Monoclinic Pd2Cu2As2Se3S from first principles

This crystal was modelled from PdCuAsSe2 (Cmc21; itself a constructed crystal) by replacing 25% of the Se by S in an ordered pattern.

r2SCAN: meta-GGA DFT (VASP), gave the structure
PBEsol: plane-wave DFT (GPAW), relaxed for itself
MACE-MPA-0: machine-learned potential, relaxed for itself

Computing times, on virtual CPUs of a shared AMD EPYC server
Method | k-points | One run
r2SCAN (VASP) | 8×5×8 | not given
r2SCAN (GPAW) | 8×5×8 | 17 min on 8 CPUs
PBEsol (GPAW) | 8×5×8 | 5 min on 8 CPUs
MACE-MPA-0 | n/a | under 1 s on 1 CPU
One run is the wall time to compute the 10-atom cell from scratch, at fixed geometry with those k-points, plus any analysis of its bands, orbitals and charges, which differs between methods.

The formation energy's elemental references include the S8 molecule. The density of states is a broadened average over interpolated bands, and can be 20% or more from the value at the Fermi level itself.

data_Pd2Cu2As2Se3S
_symmetry_space_group_name_H-M 'Cm'
_symmetry_Int_Tables_number 8
_cell_length_a 16.295
_cell_length_b 3.858
_cell_length_c 6.072
_cell_angle_alpha 90
_cell_angle_beta 91.24
_cell_angle_gamma 90
loop_
_atom_site_label
_atom_site_fract_x
_atom_site_fract_y
_atom_site_fract_z
Cu1 0.9522 0 0.535
Cu2 0.0447 0 0.9804
As1 0.7366 0 0.0988
As2 0.2658 0 0.6001
S1 0.9136 0 0.8825
Se1 0.0804 0 0.3614
Se2 0.6175 0 0.854
Se3 0.3857 0 0.3742
Pd1 0.6796 0 0.4767
Pd2 0.3239 0 0.9849

At 0 K, MACE-MPA-0 finds no imaginary vibration in a supercell of 40 atoms. Its r2SCAN energy of mixing from PdCuAsSe2 and PdCuAsS2 in the Cmc21 structure is +4 meV/atom.

Property | r2SCAN | PBEsol | MACE-MPA-0
Formation energy (eV/atom) | −0.337 | −0.296 | −0.265
Volume per atom (Å³) | 19.08 | 18.65 | 19.43
Bulk modulus (GPa) | n/a | n/a | 81
Density of states within 0.4 eV of E_F (states/eV per atom) | 0.42 | 0.45 | n/a

It has no band gap in r2SCAN, and the states at the Fermi level are mainly Cu d, Pd d and Se p.